Relaxed crystal structures

VCoAl (Cmcm), relaxed in r2SCAN:
{"group": "Cmcm", "cell": {"a": 2.91, "b": 12.517, "c": 3.971}, "sites": [["V", "4c", 0, 0.2427, 0.25], ["Co", "4c", 0, 0.583, 0.25], ["Al", "4c", 0, 0.9208, 0.25]]}

VCoAl (Cmcm), relaxed in PBEsol:
{"group": "Cmcm", "cell": {"a": 2.888, "b": 12.493, "c": 3.952}, "sites": [["V", "4c", 0, 0.2433, 0.25], ["Co", "4c", 0, 0.5837, 0.25], ["Al", "4c", 0, 0.9207, 0.25]]}

Zr3Ga3Al (C2/m), relaxed in r2SCAN:
{"group": "C2/m", "cell": {"a": 10.324, "b": 3.968, "c": 13.42, "beta": 108.9}, "sites": [["Zr", "4i", 0.0112, 0, 0.3738], ["Zr", "4i", 0.1107, 0, 0.9248], ["Zr", "4i", 0.2402, 0, 0.2265], ["Ga", "4i", 0.3713, 0, 0.4575], ["Ga", "4i", 0.3861, 0, 0.9247], ["Ga", "4i", 0.4869, 0, 0.777], ["Al", "4i", 0.271, 0, 0.6176]]}

Zr3Ga3Al (Cmcm), relaxed in r2SCAN:
{"group": "Cmcm", "cell": {"a": 4.002, "b": 34.723, "c": 3.814}, "sites": [["Zr", "4c", 0, 0.0414, 0.25], ["Zr", "4c", 0, 0.3946, 0.25], ["Zr", "4c", 0, 0.6838, 0.25], ["Ga", "4c", 0, 0.476, 0.25], ["Ga", "4c", 0, 0.1223, 0.25], ["Ga", "4c", 0, 0.8253, 0.25], ["Al", "4c", 0, 0.2484, 0.25]]}

NiGaAl (F-43m), relaxed in PBEsol:
{"group": "F-43m", "cell": {"a": 5.612}, "sites": [["Ni", "4a", 0, 0, 0], ["Ga", "4c", 0.25, 0.25, 0.25], ["Al", "4d", 0.75, 0.75, 0.75]]}
